Relaxed structures from a DFT study of SiI2 adsorbed on Ru/Si-terminated CsCl-type RuSi(110)

They can include metastable forms and reference structures, such as a clean host or a free molecule. Learned potentials proposed many of the starting structures, and made any amorphous part.

A slab (I2Ru32Si33), relaxed in rev-vdW-DF2 with the first 32 atoms held:
67
Lattice="10.1525 0 0 -3.3842 9.5719 0 0 0 22.5" pbc="T T F"
Ru 0.846 1.196 6
Si 3.384 1.196 6
Ru 5.922 1.196 6
Si 8.46 1.196 6
Si 0 3.59 6
Ru 2.538 3.59 6
Si 5.076 3.59 6
Ru 7.614 3.59 6
Ru -0.846 5.982 6
Si 1.692 5.982 6
Ru 4.23 5.982 6
Si 6.768 5.982 6
Si -1.692 8.375 6
Ru 0.846 8.375 6
Si 3.384 8.375 6
Ru 5.922 8.375 6
Si 0 0 8.072
Ru 2.538 0 8.072
Si 5.076 0 8.072
Ru 7.614 0 8.072
Ru -0.846 2.393 8.072
Si 1.692 2.393 8.072
Ru 4.23 2.393 8.072
Si 6.768 2.393 8.072
Si -1.692 4.786 8.072
Ru 0.846 4.786 8.072
Si 3.384 4.786 8.072
Ru 5.922 4.786 8.072
Ru -2.538 7.179 8.072
Si 0 7.179 8.072
Ru 2.538 7.179 8.072
Si 5.076 7.179 8.072
Ru 0.845 1.209 10.118
Ru 5.948 1.174 10.125
Si 0.028 3.631 10.146
Ru 2.538 3.587 10.084
Ru 7.644 3.573 10.126
Ru -0.871 5.997 10.107
Ru 4.233 5.983 10.084
Si 3.354 8.335 10.146
Ru 0.823 8.394 10.107
Ru 5.911 8.372 10.118
Si 3.392 1.208 10.204
Si 8.455 1.201 10.198
Si 5.069 3.595 10.166
Si 1.701 5.976 10.178
Si 6.761 5.972 10.203
Si -1.688 8.372 10.181
Ru 4.23 2.425 12.126
Ru 0.851 4.782 12.119
Ru 5.892 4.777 12.127
Ru 2.542 7.176 12.119
Si -3.376 9.567 12.12
Ru -0.836 2.377 12.208
Si 6.71 2.435 12.245
Si 0.047 7.145 12.213
Ru -2.507 7.207 12.185
Ru -0.865 9.536 12.186
Ru 4.25 9.567 12.207
Si 5.08 0.012 12.286
Si 1.706 2.404 12.267
Si 3.376 4.793 12.334
Si 8.452 4.779 12.285
Si 5.071 7.162 12.268
Si 8.452 1.203 14.014
I -1.932 8.544 14.639
I 8.076 1.461 16.427

A slab (I2Ru32Si33), relaxed in rev-vdW-DF2 with the first 32 atoms held:
67
Lattice="10.1525 0 0 -3.3842 9.5719 0 0 0 22.5" pbc="T T F"
Ru 0.846 1.196 6
Si 3.384 1.196 6
Ru 5.922 1.196 6
Si 8.46 1.196 6
Si 0 3.59 6
Ru 2.538 3.59 6
Si 5.076 3.59 6
Ru 7.614 3.59 6
Ru -0.846 5.982 6
Si 1.692 5.982 6
Ru 4.23 5.982 6
Si 6.768 5.982 6
Si -1.692 8.375 6
Ru 0.846 8.375 6
Si 3.384 8.375 6
Ru 5.922 8.375 6
Si 0 0 8.072
Ru 2.538 0 8.072
Si 5.076 0 8.072
Ru 7.614 0 8.072
Ru -0.846 2.393 8.072
Si 1.692 2.393 8.072
Ru 4.23 2.393 8.072
Si 6.768 2.393 8.072
Si -1.692 4.786 8.072
Ru 0.846 4.786 8.072
Si 3.384 4.786 8.072
Ru 5.922 4.786 8.072
Ru -2.538 7.179 8.072
Si 0 7.179 8.072
Ru 2.538 7.179 8.072
Si 5.076 7.179 8.072
Ru 0.844 1.198 10.089
Ru 5.924 1.195 10.089
Ru 2.521 3.598 10.111
Ru 7.616 3.588 10.089
Ru -0.833 5.969 10.111
Ru 4.216 5.996 10.111
Ru 0.863 8.367 10.111
Ru 5.921 8.377 10.089
Si 3.384 1.196 10.181
Si 8.46 1.197 10.187
Si -0.021 3.56 10.153
Si 5.086 3.583 10.178
Si 1.692 5.982 10.219
Si 6.768 5.982 10.181
Si -1.701 8.382 10.178
Si 3.405 8.405 10.153
Ru 2.529 0.021 12.126
Ru -0.84 2.402 12.124
Ru 4.24 2.373 12.125
Ru 5.945 4.784 12.126
Ru 7.592 7.181 12.125
Ru 4.225 9.564 12.124
Si 3.443 4.745 12.196
Ru 0.857 4.801 12.207
Si -0.059 7.22 12.195
Ru 2.527 7.164 12.207
Si 10.15 0.003 12.264
Si 1.699 2.415 12.311
Si 6.772 2.391 12.264
Si -1.674 4.8 12.311
Si 5.057 7.165 12.31
Si 1.686 9.55 12.31
Si 1.693 5.984 14.15
I 3.286 4.858 15.745
I 0.098 7.112 15.743

A slab (I2Ru32Si33), relaxed in rev-vdW-DF2 with the first 32 atoms held:
67
Lattice="10.1525 0 0 -3.3842 9.5719 0 0 0 22.5" pbc="T T F"
Ru 0.846 1.196 6
Si 3.384 1.196 6
Ru 5.922 1.196 6
Si 8.46 1.196 6
Si 0 3.59 6
Ru 2.538 3.59 6
Si 5.076 3.59 6
Ru 7.614 3.59 6
Ru -0.846 5.982 6
Si 1.692 5.982 6
Ru 4.23 5.982 6
Si 6.768 5.982 6
Si -1.692 8.375 6
Ru 0.846 8.375 6
Si 3.384 8.375 6
Ru 5.922 8.375 6
Si 0 0 8.072
Ru 2.538 0 8.072
Si 5.076 0 8.072
Ru 7.614 0 8.072
Ru -0.846 2.393 8.072
Si 1.692 2.393 8.072
Ru 4.23 2.393 8.072
Si 6.768 2.393 8.072
Si -1.692 4.786 8.072
Ru 0.846 4.786 8.072
Si 3.384 4.786 8.072
Ru 5.922 4.786 8.072
Ru -2.538 7.179 8.072
Si 0 7.179 8.072
Ru 2.538 7.179 8.072
Si 5.076 7.179 8.072
Ru 0.844 1.204 10.124
Ru 5.932 1.196 10.092
Ru 2.538 3.592 10.083
Ru 7.655 3.567 10.117
Ru -0.873 6.002 10.122
Ru 4.23 5.989 10.082
Ru 0.809 8.405 10.124
Ru 5.956 8.351 10.109
Si 3.403 1.218 10.162
Si 8.454 1.195 10.195
Si 0.007 3.601 10.202
Si 5.074 3.587 10.17
Si 1.696 5.987 10.176
Si 6.76 5.962 10.194
Si -1.692 8.363 10.205
Si 3.38 8.374 10.172
Ru 4.233 2.387 12.118
Ru 0.875 4.812 12.124
Ru 5.891 4.752 12.112
Ru 2.53 7.19 12.123
Ru 4.231 9.534 12.117
Si 6.739 9.563 12.145
Ru 2.478 0.018 12.247
Si 1.724 2.445 12.192
Ru 9.297 2.393 12.22
Si 8.462 4.77 12.222
Si 5.032 7.141 12.25
Ru 7.601 7.142 12.222
Si 5.077 0.006 12.295
Si 6.754 2.376 12.266
Si 3.392 4.812 12.331
Si 0.023 7.199 12.262
Si 1.901 0.086 14.52
I -0.402 1.832 14.899
I 7.469 7.245 14.989

A slab (I2Ru32Si33), relaxed in rev-vdW-DF2 with the first 32 atoms held:
67
Lattice="10.1525 0 0 -3.3842 9.5719 0 0 0 22.5" pbc="T T F"
Ru 0.846 1.196 6
Si 3.384 1.196 6
Ru 5.922 1.196 6
Si 8.46 1.196 6
Si 0 3.59 6
Ru 2.538 3.59 6
Si 5.076 3.59 6
Ru 7.614 3.59 6
Ru -0.846 5.982 6
Si 1.692 5.982 6
Ru 4.23 5.982 6
Si 6.768 5.982 6
Si -1.692 8.375 6
Ru 0.846 8.375 6
Si 3.384 8.375 6
Ru 5.922 8.375 6
Si 0 0 8.072
Ru 2.538 0 8.072
Si 5.076 0 8.072
Ru 7.614 0 8.072
Ru -0.846 2.393 8.072
Si 1.692 2.393 8.072
Ru 4.23 2.393 8.072
Si 6.768 2.393 8.072
Si -1.692 4.786 8.072
Ru 0.846 4.786 8.072
Si 3.384 4.786 8.072
Ru 5.922 4.786 8.072
Ru -2.538 7.179 8.072
Si 0 7.179 8.072
Ru 2.538 7.179 8.072
Si 5.076 7.179 8.072
Ru 0.837 1.205 10.115
Ru 5.894 1.205 10.143
Ru 2.576 3.562 10.146
Ru 7.611 3.592 10.114
Ru -0.842 5.979 10.082
Ru 4.255 5.963 10.115
Si 6.791 6.018 10.116
Ru 0.826 8.388 10.098
Ru 5.901 8.39 10.095
Si 3.372 1.183 10.152
Si 8.462 1.186 10.173
Si -0.011 3.606 10.198
Si 5.066 3.603 10.21
Si 1.687 5.984 10.16
Si 3.389 8.348 10.204
Si -1.688 8.362 10.184
Si 6.758 2.394 12.13
Ru 0.844 4.819 12.127
Ru 2.507 7.132 12.118
Ru 7.6 7.151 12.102
Ru 7.659 0.004 12.178
Ru 2.574 0.057 12.16
Ru 9.27 2.335 12.181
Si 1.617 2.438 12.195
Ru 5.954 4.798 12.182
Si -3.341 9.52 12.179
Si 1.733 9.482 12.189
Ru 4.252 2.379 12.334
Si -1.667 4.79 12.272
Si 3.357 4.802 12.295
Si -0.014 7.183 12.315
Si 5.05 7.155 12.314
Si 5.415 3.643 14.164
I 8.145 1.474 14.623
I 3.139 1.15 14.676

A slab (I2Ru32Si33), relaxed in rev-vdW-DF2 with the first 32 atoms held:
67
Lattice="10.1525 0 0 -3.3842 9.5719 0 0 0 22.5" pbc="T T F"
Ru 0.846 1.196 6
Si 3.384 1.196 6
Ru 5.922 1.196 6
Si 8.46 1.196 6
Si 0 3.59 6
Ru 2.538 3.59 6
Si 5.076 3.59 6
Ru 7.614 3.59 6
Ru -0.846 5.982 6
Si 1.692 5.982 6
Ru 4.23 5.982 6
Si 6.768 5.982 6
Si -1.692 8.375 6
Ru 0.846 8.375 6
Si 3.384 8.375 6
Ru 5.922 8.375 6
Si 0 0 8.072
Ru 2.538 0 8.072
Si 5.076 0 8.072
Ru 7.614 0 8.072
Ru -0.846 2.393 8.072
Si 1.692 2.393 8.072
Ru 4.23 2.393 8.072
Si 6.768 2.393 8.072
Si -1.692 4.786 8.072
Ru 0.846 4.786 8.072
Si 3.384 4.786 8.072
Ru 5.922 4.786 8.072
Ru -2.538 7.179 8.072
Si 0 7.179 8.072
Ru 2.538 7.179 8.072
Si 5.076 7.179 8.072
Ru 0.871 1.177 10.115
Si 3.407 1.232 10.117
Ru 5.927 1.193 10.082
Ru 2.517 3.604 10.096
Ru 7.594 3.602 10.098
Ru -0.874 5.991 10.143
Ru 4.22 5.991 10.115
Ru 5.961 8.348 10.147
Ru 0.842 8.378 10.114
Si 8.455 1.198 10.161
Si 0.004 3.563 10.204
Si 5.08 3.577 10.183
Si 1.693 5.973 10.173
Si 6.756 5.968 10.151
Si -1.701 8.389 10.21
Si 3.373 8.392 10.198
Ru 7.613 0.033 12.127
Ru 9.275 2.347 12.118
Ru 4.216 2.365 12.102
Si -0.011 7.179 12.131
Ru 2.569 0.011 12.183
Si -1.652 4.697 12.19
Si 3.427 4.734 12.179
Ru 0.891 4.789 12.178
Ru 5.958 4.844 12.16
Ru 2.502 7.122 12.181
Si 4.999 7.224 12.194
Si 5.102 0.004 12.272
Si 10.126 0.018 12.293
Si 1.665 2.368 12.315
Si 6.755 2.398 12.315
Ru -2.513 7.162 12.335
Si -1.348 8.426 14.165
I 1.38 6.262 14.624
I 6.513 5.946 14.674
